Relaxed structures from a DFT study of a neutral Te atom on Si's site in H-covered Si(001)-2×1

They can include metastable forms and reference structures, such as a clean host or a free molecule. Learned potentials proposed many of the starting structures, and made any amorphous part.

A slab (H48Si223Te), relaxed in r2SCAN+rVV10 with the first 64 atoms held:
272
Lattice="15.3748 0 0 0 15.3748 0 0 0 32.5" pbc="T T F"
H 1.133 1.922 6
H 2.711 1.922 6
H 4.977 1.922 6
H 6.554 1.922 6
H 8.82 1.922 6
H 10.398 1.922 6
H 12.664 1.922 6
H 14.242 1.922 6
H 1.133 5.766 6
H 2.711 5.766 6
H 4.977 5.766 6
H 6.554 5.766 6
H 8.82 5.766 6
H 10.398 5.766 6
H 12.664 5.766 6
H 14.242 5.766 6
H 1.133 9.609 6
H 2.711 9.609 6
H 4.977 9.609 6
H 6.554 9.609 6
H 8.82 9.609 6
H 10.398 9.609 6
H 12.664 9.609 6
H 14.242 9.609 6
H 1.133 13.453 6
H 2.711 13.453 6
H 4.977 13.453 6
H 6.554 13.453 6
H 8.82 13.453 6
H 10.398 13.453 6
H 12.664 13.453 6
H 14.242 13.453 6
Si 0 1.922 6.968
Si 3.844 1.922 6.968
Si 7.687 1.922 6.968
Si 11.531 1.922 6.968
Si 0 5.766 6.968
Si 3.844 5.766 6.968
Si 7.687 5.766 6.968
Si 11.531 5.766 6.968
Si 0 9.609 6.968
Si 3.844 9.609 6.968
Si 7.687 9.609 6.968
Si 11.531 9.609 6.968
Si 0 13.453 6.968
Si 3.844 13.453 6.968
Si 7.687 13.453 6.968
Si 11.531 13.453 6.968
Si 0 0 8.327
Si 3.844 0 8.327
Si 7.687 0 8.327
Si 11.531 0 8.327
Si 0 3.844 8.327
Si 3.844 3.844 8.327
Si 7.687 3.844 8.327
Si 11.531 3.844 8.327
Si 0 7.687 8.327
Si 3.844 7.687 8.327
Si 7.687 7.687 8.327
Si 11.531 7.687 8.327
Si 0 11.531 8.327
Si 3.844 11.531 8.327
Si 7.687 11.531 8.327
Si 11.531 11.531 8.327
Si 1.922 0.002 9.679
Si 5.766 0 9.688
Si 9.609 0.001 9.681
Si 13.453 0.001 9.687
Si 1.922 3.844 9.681
Si 5.765 3.844 9.688
Si 9.609 3.844 9.682
Si 13.453 3.844 9.688
Si 1.922 7.687 9.681
Si 5.765 7.688 9.688
Si 9.609 7.687 9.682
Si 13.453 7.687 9.688
Si 1.922 11.529 9.679
Si 5.765 11.53 9.687
Si 9.609 11.531 9.681
Si 13.453 11.531 9.688
Si 1.922 1.923 11.037
Si 5.765 1.922 11.049
Si 9.609 1.922 11.038
Si 13.454 1.922 11.049
Si 1.922 5.766 11.036
Si 5.765 5.766 11.049
Si 9.609 5.766 11.038
Si 13.454 5.765 11.049
Si 1.922 9.608 11.037
Si 5.765 9.609 11.049
Si 9.609 9.609 11.038
Si 13.453 9.609 11.049
Si 1.922 13.453 11.028
Si 5.765 13.453 11.048
Si 9.609 13.453 11.036
Si 13.453 13.453 11.048
Si 0.008 1.922 12.403
Si 3.837 1.923 12.403
Si 7.694 1.922 12.403
Si 11.524 1.922 12.403
Si 0.008 5.765 12.402
Si 3.836 5.766 12.402
Si 7.693 5.766 12.402
Si 11.525 5.765 12.402
Si 0.007 9.608 12.403
Si 3.836 9.609 12.403
Si 7.694 9.609 12.403
Si 11.524 9.609 12.403
Si 0.011 13.453 12.394
Si 3.832 13.453 12.394
Si 7.695 13.453 12.401
Si 11.524 13.453 12.401
Si 7.698 -0.001 13.761
Si 11.521 -0.001 13.761
Si 0.011 3.844 13.763
Si 3.832 3.845 13.763
Si 7.697 3.845 13.762
Si 11.521 3.845 13.762
Si 0.012 7.686 13.763
Si 3.832 7.687 13.763
Si 7.697 7.686 13.762
Si 11.521 7.686 13.762
Si 0.015 11.535 13.756
Si 3.829 11.535 13.755
Si 7.698 11.532 13.761
Si 11.52 11.532 13.761
Si 0.015 15.371 13.755
Si 3.829 15.371 13.756
Si 1.922 0 15.142
Si 9.609 0 15.143
Si 1.922 3.845 15.145
Si 5.765 3.844 15.098
Si 9.609 3.843 15.141
Si 13.453 3.843 15.099
Si 1.921 7.686 15.145
Si 5.765 7.688 15.099
Si 9.609 7.688 15.141
Si 13.454 7.687 15.098
Si 1.922 11.531 15.142
Si 5.759 11.538 15.089
Si 9.609 11.531 15.143
Si 13.458 11.537 15.089
Si 5.76 15.369 15.089
Si 13.459 15.368 15.089
Si 5.756 1.913 16.436
Si 13.463 1.912 16.436
Si 5.755 9.62 16.436
Si 13.462 9.618 16.435
Si 5.764 13.453 16.447
Si 13.455 13.452 16.447
Si 1.922 1.923 16.512
Si 9.61 1.923 16.512
Si 1.922 5.765 16.516
Si 5.765 5.766 16.451
Si 9.609 5.765 16.511
Si 13.454 5.765 16.451
Si 1.922 9.608 16.512
Si 9.609 9.607 16.512
Si 1.922 13.453 16.509
Si 9.609 13.453 16.515
Si 3.878 1.921 17.839
Si 7.647 1.907 17.827
Si 11.572 1.908 17.826
Si 15.342 1.918 17.838
Si 3.88 5.766 17.845
Si 7.653 5.765 17.842
Si 11.565 5.765 17.842
Si 15.338 5.765 17.845
Si 3.876 9.613 17.838
Si 7.646 9.623 17.826
Si 11.572 9.624 17.826
Si 15.341 9.61 17.838
Si 3.877 13.453 17.837
Si 7.65 13.453 17.84
Si 11.569 13.453 17.84
Si 15.341 13.452 17.837
Si 3.891 -0.001 19.198
Si 3.894 3.843 19.202
Si 7.603 3.828 19.174
Si 11.619 3.83 19.172
Si 15.326 3.841 19.201
Si 3.893 7.69 19.201
Si 7.599 7.701 19.172
Si 11.616 7.703 19.173
Si 15.325 7.688 19.202
Si 3.892 11.533 19.198
Si 7.637 11.532 19.203
Si 11.581 11.533 19.203
Si 15.328 11.531 19.198
Si 7.638 15.372 19.203
Si 11.581 15.373 19.203
Si 15.327 15.372 19.198
Si 9.612 3.545 20.285
Si 9.606 7.988 20.283
Si 1.921 -0.001 20.457
Si 1.923 3.839 20.457
Si 1.921 7.692 20.457
Si 1.923 11.532 20.457
Si 9.609 11.558 20.458
Si 9.61 15.347 20.458
Si 5.764 3.842 20.666
Si 13.454 3.844 20.664
Si 5.764 7.687 20.664
Si 13.455 7.689 20.665
Si 5.762 11.538 20.654
Si 13.455 11.538 20.654
Si 5.763 15.368 20.654
Si 13.456 15.367 20.654
Si 9.611 1.846 21.812
Si 1.922 1.919 21.78
Si 1.922 5.766 21.771
Te 9.608 5.766 21.766
Si 1.922 9.612 21.779
Si 9.607 9.685 21.812
Si 1.922 13.453 21.781
Si 9.609 13.453 21.789
Si 5.762 1.914 22.052
Si 13.457 1.914 22.052
Si 5.75 5.766 22.061
Si 13.468 5.765 22.061
Si 5.762 9.616 22.051
Si 13.456 9.617 22.052
Si 5.763 13.453 22.056
Si 13.455 13.453 22.056
Si 0.115 1.918 23.283
Si 3.729 1.918 23.283
Si 7.796 1.904 23.286
Si 11.425 1.902 23.288
Si 0.124 5.766 23.287
Si 3.719 5.765 23.287
Si 0.115 9.613 23.283
Si 3.729 9.613 23.283
Si 7.794 9.628 23.288
Si 11.422 9.626 23.286
Si 0.114 13.453 23.284
Si 3.73 13.453 23.284
Si 7.797 13.455 23.286
Si 11.422 13.451 23.285
Si 7.625 5.767 23.524
Si 11.592 5.763 23.523
Si 0.719 -0.001 24.505
Si 0.718 3.839 24.504
Si 3.124 3.838 24.504
Si 8.412 3.786 24.541
Si 10.81 3.783 24.543
Si 0.72 7.693 24.504
Si 3.125 7.692 24.504
Si 8.408 7.748 24.543
Si 10.806 7.745 24.54
Si 0.72 11.532 24.505
Si 3.125 11.532 24.505
Si 8.405 11.541 24.51
Si 10.809 11.539 24.509
Si 3.124 15.373 24.506
Si 8.409 15.367 24.51
Si 10.813 15.364 24.51
H 0.179 0.003 25.898
H 3.663 0.002 25.898
H 7.869 0.006 25.902
H 11.352 -0.001 25.903
H 7.894 3.735 25.941
H 11.328 3.732 25.943
H 0.179 3.845 25.896
H 3.664 3.843 25.896
H 0.18 7.688 25.896
H 3.665 7.685 25.896
H 7.891 7.799 25.943
H 11.324 7.795 25.94
H 0.181 11.53 25.898
H 3.665 11.528 25.898
H 7.866 11.531 25.903
H 11.349 11.525 25.901

A slab (H48Si223Te), relaxed in r2SCAN+rVV10 with the first 64 atoms held:
272
Lattice="15.3748 0 0 0 15.3748 0 0 0 32.5" pbc="T T F"
H 1.133 1.922 6
H 2.711 1.922 6
H 4.977 1.922 6
H 6.554 1.922 6
H 8.82 1.922 6
H 10.398 1.922 6
H 12.664 1.922 6
H 14.242 1.922 6
H 1.133 5.766 6
H 2.711 5.766 6
H 4.977 5.766 6
H 6.554 5.766 6
H 8.82 5.766 6
H 10.398 5.766 6
H 12.664 5.766 6
H 14.242 5.766 6
H 1.133 9.609 6
H 2.711 9.609 6
H 4.977 9.609 6
H 6.554 9.609 6
H 8.82 9.609 6
H 10.398 9.609 6
H 12.664 9.609 6
H 14.242 9.609 6
H 1.133 13.453 6
H 2.711 13.453 6
H 4.977 13.453 6
H 6.554 13.453 6
H 8.82 13.453 6
H 10.398 13.453 6
H 12.664 13.453 6
H 14.242 13.453 6
Si 0 1.922 6.968
Si 3.844 1.922 6.968
Si 7.687 1.922 6.968
Si 11.531 1.922 6.968
Si 0 5.766 6.968
Si 3.844 5.766 6.968
Si 7.687 5.766 6.968
Si 11.531 5.766 6.968
Si 0 9.609 6.968
Si 3.844 9.609 6.968
Si 7.687 9.609 6.968
Si 11.531 9.609 6.968
Si 0 13.453 6.968
Si 3.844 13.453 6.968
Si 7.687 13.453 6.968
Si 11.531 13.453 6.968
Si 0 0 8.327
Si 3.844 0 8.327
Si 7.687 0 8.327
Si 11.531 0 8.327
Si 0 3.844 8.327
Si 3.844 3.844 8.327
Si 7.687 3.844 8.327
Si 11.531 3.844 8.327
Si 0 7.687 8.327
Si 3.844 7.687 8.327
Si 7.687 7.687 8.327
Si 11.531 7.687 8.327
Si 0 11.531 8.327
Si 3.844 11.531 8.327
Si 7.687 11.531 8.327
Si 11.531 11.531 8.327
Si 1.922 0.001 9.68
Si 5.765 0 9.688
Si 9.609 0 9.681
Si 13.453 0 9.688
Si 1.922 3.844 9.681
Si 5.765 3.844 9.688
Si 9.609 3.844 9.681
Si 13.453 3.844 9.688
Si 1.922 7.687 9.681
Si 5.765 7.687 9.688
Si 9.609 7.688 9.681
Si 13.453 7.688 9.688
Si 1.922 11.53 9.68
Si 5.765 11.531 9.688
Si 9.609 11.531 9.681
Si 13.453 11.531 9.688
Si 1.923 1.922 11.036
Si 5.764 1.922 11.049
Si 9.608 1.922 11.037
Si 13.454 1.922 11.05
Si 1.923 5.766 11.036
Si 5.764 5.766 11.049
Si 9.608 5.766 11.036
Si 13.454 5.766 11.049
Si 1.923 9.609 11.037
Si 5.764 9.609 11.049
Si 9.608 9.609 11.037
Si 13.454 9.61 11.05
Si 1.924 13.453 11.033
Si 5.764 13.453 11.049
Si 9.607 13.453 11.036
Si 13.455 13.453 11.05
Si 0.009 1.921 12.402
Si 3.836 1.922 12.403
Si 7.693 1.921 12.402
Si 11.523 1.921 12.401
Si 0.009 5.765 12.401
Si 3.836 5.766 12.403
Si 7.693 5.765 12.402
Si 11.523 5.766 12.4
Si 0.009 9.61 12.402
Si 3.836 9.609 12.403
Si 7.693 9.61 12.402
Si 11.523 9.611 12.401
Si 0.014 13.453 12.399
Si 3.835 13.453 12.401
Si 7.692 13.453 12.402
Si 11.523 13.453 12.398
Si 3.83 -0.001 13.761
Si 7.694 0 13.762
Si 0.016 3.843 13.76
Si 3.832 3.845 13.763
Si 7.694 3.843 13.761
Si 11.52 3.844 13.758
Si 0.017 7.687 13.76
Si 3.832 7.687 13.763
Si 7.694 7.687 13.761
Si 11.52 7.688 13.758
Si 0.018 11.533 13.76
Si 3.83 11.532 13.761
Si 7.694 11.531 13.762
Si 11.519 11.534 13.758
Si 0.018 15.372 13.759
Si 11.519 15.373 13.759
Si 1.924 3.844 15.149
Si 5.764 3.845 15.101
Si 9.607 3.841 15.139
Si 13.455 3.841 15.09
Si 1.924 7.687 15.149
Si 5.764 7.687 15.101
Si 9.607 7.69 15.139
Si 13.455 7.69 15.09
Si 5.761 11.533 15.099
Si 9.607 11.534 15.141
Si 13.457 11.54 15.086
Si 5.761 15.373 15.099
Si 9.607 15.372 15.141
Si 13.457 15.366 15.086
Si 1.925 0.003 15.151
Si 1.925 11.529 15.15
Si 5.754 1.92 16.448
Si 13.463 1.912 16.429
Si 13.464 5.766 16.434
Si 5.753 9.611 16.448
Si 13.463 9.619 16.429
Si 13.452 13.453 16.448
Si 1.929 1.926 16.523
Si 9.604 1.92 16.507
Si 1.929 5.766 16.52
Si 5.76 5.766 16.454
Si 9.603 5.766 16.504
Si 1.929 9.605 16.523
Si 9.604 9.611 16.507
Si 1.922 13.453 16.516
Si 5.759 13.453 16.451
Si 9.602 13.453 16.514
Si 7.644 1.911 17.832
Si 11.574 1.901 17.811
Si 15.338 1.918 17.836
Si 7.653 5.766 17.841
Si 11.569 5.765 17.812
Si 15.342 5.766 17.838
Si 7.644 9.62 17.832
Si 11.575 9.629 17.812
Si 15.339 9.613 17.836
Si 3.875 13.453 17.848
Si 7.646 13.453 17.844
Si 11.56 13.453 17.837
Si 15.338 13.452 17.841
Si 3.881 1.935 17.863
Si 3.88 5.766 17.859
Si 3.881 9.596 17.863
Si 3.889 0.003 19.207
Si 7.624 -0.001 19.206
Si 11.574 -0.001 19.198
Si 15.322 -0.001 19.2
Si 7.599 3.835 19.19
Si 11.631 3.832 19.15
Si 15.332 3.84 19.193
Si 3.914 3.858 19.237
Si 3.914 7.674 19.237
Si 7.598 7.697 19.191
Si 11.631 7.699 19.151
Si 15.332 7.691 19.193
Si 3.889 11.529 19.207
Si 7.625 11.532 19.206
Si 11.574 11.533 19.198
Si 15.323 11.531 19.2
Si 9.635 3.696 20.317
Si 9.635 7.835 20.318
Si 1.916 0.003 20.462
Si 1.918 3.846 20.463
Si 1.918 7.685 20.463
Si 1.917 11.528 20.462
Si 9.6 11.536 20.455
Si 9.599 15.37 20.456
Si 5.756 0.007 20.67
Si 13.46 3.832 20.654
Si 5.781 3.886 20.726
Si 5.78 7.645 20.726
Si 13.46 7.699 20.654
Si 5.756 11.525 20.671
Si 13.446 11.534 20.654
Si 13.445 15.373 20.653
Si 1.914 1.925 21.784
Si 9.59 1.905 21.799
Si 1.871 5.766 21.782
Te 9.385 5.765 21.809
Si 1.914 9.607 21.785
Si 9.59 9.627 21.799
Si 1.914 13.453 21.78
Si 9.599 13.453 21.783
Si 13.434 5.766 22.034
Si 5.757 1.93 22.069
Si 13.44 1.916 22.054
Si 5.756 9.602 22.069
Si 13.44 9.616 22.054
Si 5.757 13.453 22.058
Si 13.443 13.453 22.053
Si 5.804 5.766 22.219
Si 0.098 1.92 23.278
Si 3.715 1.935 23.297
Si 11.405 1.938 23.287
Si 7.785 1.971 23.304
Si 0.073 5.766 23.291
Si 3.683 5.765 23.268
Si 0.099 9.611 23.279
Si 3.715 9.596 23.297
Si 7.785 9.561 23.304
Si 11.405 9.594 23.287
Si 0.103 13.453 23.279
Si 3.72 13.453 23.286
Si 7.79 13.453 23.286
Si 11.408 13.453 23.283
Si 11.454 5.766 23.351
Si 6.887 5.766 24.387
Si 0.705 0 24.5
Si 3.112 0.003 24.503
Si 8.391 0.019 24.487
Si 10.795 0.007 24.497
Si 0.688 3.839 24.504
Si 10.737 3.84 24.51
Si 3.094 3.86 24.512
Si 0.688 7.692 24.504
Si 3.095 7.671 24.512
Si 10.737 7.692 24.51
Si 0.706 11.531 24.5
Si 3.112 11.528 24.504
Si 8.39 11.513 24.488
Si 10.795 11.525 24.497
Si 8.314 3.852 24.653
Si 8.314 7.68 24.652
H 0.162 -0.001 25.891
H 7.861 0.018 25.883
H 11.335 0.012 25.889
H 0.132 3.833 25.889
H 3.615 3.859 25.909
H 11.355 3.882 25.87
H 11.355 7.649 25.87
H 0.132 7.698 25.89
H 3.616 7.672 25.909
H 0.162 11.533 25.891
H 3.643 11.535 25.899
H 7.86 11.513 25.883
H 11.335 11.519 25.889
H 3.643 15.371 25.899
H 8.112 3.384 26.061
H 8.112 8.149 26.06

A slab (H48Si223Te), relaxed in r2SCAN+rVV10 with the first 64 atoms held:
272
Lattice="15.3748 0 0 0 15.3748 0 0 0 32.5" pbc="T T F"
H 1.133 1.922 6
H 2.711 1.922 6
H 4.977 1.922 6
H 6.554 1.922 6
H 8.82 1.922 6
H 10.398 1.922 6
H 12.664 1.922 6
H 14.242 1.922 6
H 1.133 5.766 6
H 2.711 5.766 6
H 4.977 5.766 6
H 6.554 5.766 6
H 8.82 5.766 6
H 10.398 5.766 6
H 12.664 5.766 6
H 14.242 5.766 6
H 1.133 9.609 6
H 2.711 9.609 6
H 4.977 9.609 6
H 6.554 9.609 6
H 8.82 9.609 6
H 10.398 9.609 6
H 12.664 9.609 6
H 14.242 9.609 6
H 1.133 13.453 6
H 2.711 13.453 6
H 4.977 13.453 6
H 6.554 13.453 6
H 8.82 13.453 6
H 10.398 13.453 6
H 12.664 13.453 6
H 14.242 13.453 6
Si 0 1.922 6.968
Si 3.844 1.922 6.968
Si 7.687 1.922 6.968
Si 11.531 1.922 6.968
Si 0 5.766 6.968
Si 3.844 5.766 6.968
Si 7.687 5.766 6.968
Si 11.531 5.766 6.968
Si 0 9.609 6.968
Si 3.844 9.609 6.968
Si 7.687 9.609 6.968
Si 11.531 9.609 6.968
Si 0 13.453 6.968
Si 3.844 13.453 6.968
Si 7.687 13.453 6.968
Si 11.531 13.453 6.968
Si 0 0 8.327
Si 3.844 0 8.327
Si 7.687 0 8.327
Si 11.531 0 8.327
Si 0 3.844 8.327
Si 3.844 3.844 8.327
Si 7.687 3.844 8.327
Si 11.531 3.844 8.327
Si 0 7.687 8.327
Si 3.844 7.687 8.327
Si 7.687 7.687 8.327
Si 11.531 7.687 8.327
Si 0 11.531 8.327
Si 3.844 11.531 8.327
Si 7.687 11.531 8.327
Si 11.531 11.531 8.327
Si 1.922 0 9.681
Si 5.766 0 9.685
Si 9.61 0 9.681
Si 13.453 0 9.679
Si 1.922 3.843 9.682
Si 5.766 3.843 9.687
Si 9.609 3.843 9.682
Si 13.453 3.843 9.687
Si 1.922 7.687 9.682
Si 5.766 7.687 9.688
Si 9.609 7.687 9.682
Si 13.453 7.687 9.687
Si 1.922 11.532 9.682
Si 5.766 11.532 9.687
Si 9.61 11.531 9.682
Si 13.453 11.532 9.687
Si 1.921 1.921 11.038
Si 5.766 1.92 11.048
Si 9.61 1.92 11.038
Si 13.453 1.917 11.041
Si 1.921 5.765 11.039
Si 5.766 5.764 11.049
Si 9.61 5.765 11.039
Si 13.453 5.766 11.049
Si 1.921 9.61 11.039
Si 5.766 9.61 11.049
Si 9.61 9.609 11.039
Si 13.453 9.609 11.049
Si 1.921 13.455 11.038
Si 5.765 13.455 11.048
Si 9.61 13.454 11.038
Si 13.452 13.459 11.041
Si 0.002 1.916 12.398
Si 3.838 1.919 12.402
Si 7.694 1.919 12.402
Si 11.53 1.917 12.398
Si 0.005 5.765 12.403
Si 3.838 5.764 12.403
Si 7.694 5.763 12.403
Si 11.525 5.765 12.403
Si 0.006 9.609 12.403
Si 3.837 9.611 12.403
Si 7.693 9.61 12.402
Si 11.526 9.61 12.403
Si 0.001 13.459 12.397
Si 3.837 13.456 12.402
Si 7.694 13.455 12.402
Si 11.529 13.459 12.398
Si 0.011 -0.001 13.765
Si 3.835 0 13.766
Si 7.697 -0.001 13.766
Si 11.521 0.001 13.765
Si 0.003 3.836 13.753
Si 3.832 3.84 13.759
Si 7.7 3.84 13.759
Si 11.529 3.836 13.753
Si 0.011 7.687 13.764
Si 3.832 7.688 13.759
Si 7.699 7.687 13.759
Si 11.521 7.687 13.764
Si 0.001 11.539 13.752
Si 3.831 11.535 13.759
Si 7.699 11.534 13.758
Si 11.528 11.539 13.753
Si 1.924 0 15.148
Si 5.766 0 15.106
Si 9.608 0 15.148
Si 13.453 0 15.104
Si 1.913 3.83 15.128
Si 5.766 3.836 15.096
Si 9.62 3.83 15.129
Si 13.453 3.843 15.102
Si 1.924 7.687 15.145
Si 5.766 7.687 15.095
Si 9.607 7.687 15.145
Si 13.453 7.687 15.105
Si 1.91 11.546 15.126
Si 5.765 11.538 15.095
Si 9.619 11.544 15.127
Si 13.453 11.531 15.102
Si 5.766 5.759 16.441
Si 5.765 9.615 16.439
Si 1.925 1.922 16.517
Si 5.766 1.923 16.459
Si 9.607 1.92 16.517
Si 13.453 1.923 16.455
Si 1.909 5.752 16.496
Si 9.624 5.751 16.496
Si 13.454 5.764 16.458
Si 1.906 9.625 16.493
Si 9.623 9.623 16.494
Si 13.452 9.609 16.458
Si 1.925 13.454 16.516
Si 5.766 13.451 16.459
Si 9.607 13.452 16.516
Si 13.453 13.451 16.454
Si 11.562 1.922 17.844
Si 15.345 1.923 17.843
Si 3.864 5.721 17.804
Si 7.669 5.72 17.804
Si 11.562 5.763 17.848
Si 15.346 5.765 17.849
Si 11.56 9.607 17.848
Si 15.345 9.609 17.848
Si 3.861 9.656 17.799
Si 7.668 9.654 17.803
Si 11.561 13.449 17.843
Si 15.345 13.451 17.844
Si 3.88 1.92 17.853
Si 7.652 1.919 17.853
Si 3.879 13.456 17.852
Si 7.652 13.455 17.852
Si 3.652 7.691 19
Si 7.876 7.688 19.006
Si 3.897 0.001 19.218
Si 7.635 -0.001 19.218
Si 15.333 -0.001 19.199
Si 3.898 3.841 19.218
Si 7.634 3.84 19.217
Si 11.578 3.843 19.208
Si 15.329 3.844 19.207
Si 11.586 7.684 19.21
Si 15.32 7.687 19.21
Si 3.896 11.535 19.214
Si 7.636 11.534 19.216
Si 11.578 11.528 19.206
Si 15.329 11.53 19.207
Si 11.574 15.373 19.199
Si 1.922 0 20.469
Si 1.923 3.843 20.473
Si 9.609 3.842 20.473
Si 1.891 7.687 20.495
Si 9.641 7.683 20.497
Si 1.923 11.53 20.471
Si 9.61 11.529 20.472
Si 9.61 15.373 20.469
Si 13.453 15.372 20.643
Si 5.767 3.813 20.688
Si 13.454 3.842 20.661
Te 5.764 7.678 20.713
Si 13.453 7.686 20.661
Si 13.453 11.529 20.66
Si 5.765 11.556 20.683
Si 5.766 15.373 20.687
Si 1.921 1.921 21.794
Si 9.613 1.919 21.794
Si 1.93 5.757 21.809
Si 9.602 5.754 21.811
Si 1.93 9.616 21.808
Si 9.604 9.614 21.807
Si 1.919 13.452 21.792
Si 9.611 13.451 21.793
Si 13.454 1.912 22.042
Si 13.453 13.458 22.042
Si 5.768 1.917 22.095
Si 13.454 5.766 22.055
Si 13.454 9.606 22.055
Si 5.764 13.453 22.091
Si 5.767 5.494 22.332
Si 5.768 9.86 22.312
Si 0.1 1.913 23.28
Si 3.718 1.925 23.311
Si 7.817 1.923 23.311
Si 11.434 1.911 23.28
Si 0.105 5.761 23.297
Si 11.428 5.759 23.298
Si 0.105 9.61 23.296
Si 11.428 9.609 23.297
Si 3.716 13.447 23.308
Si 7.813 13.445 23.309
Si 0.099 13.458 23.28
Si 11.432 13.456 23.28
Si 3.686 5.736 23.38
Si 7.847 5.733 23.383
Si 3.688 9.633 23.374
Si 7.846 9.629 23.373
Si 0.66 3.826 24.527
Si 10.874 3.824 24.527
Si 0.69 7.686 24.53
Si 10.844 7.684 24.53
Si 0.664 11.544 24.525
Si 10.867 11.542 24.525
Si 0.701 15.373 24.51
Si 3.106 15.373 24.519
Si 8.426 15.37 24.519
Si 10.831 15.371 24.51
Si 3.058 3.81 24.57
Si 8.477 3.807 24.572
Si 3.096 7.686 24.564
Si 8.438 7.684 24.565
Si 3.063 11.56 24.565
Si 8.468 11.558 24.565
H 0.078 3.825 25.902
H 11.458 3.819 25.902
H 0.124 7.688 25.912
H 11.409 7.686 25.913
H 0.086 11.548 25.902
H 11.445 11.545 25.902
H 0.152 15.373 25.898
H 3.638 15.371 25.914
H 7.894 15.371 25.914
H 11.381 15.371 25.898
H 3.593 3.8 25.964
H 7.942 3.796 25.966
H 3.625 7.689 25.96
H 7.909 7.689 25.961
H 3.599 11.568 25.958
H 7.933 11.566 25.959
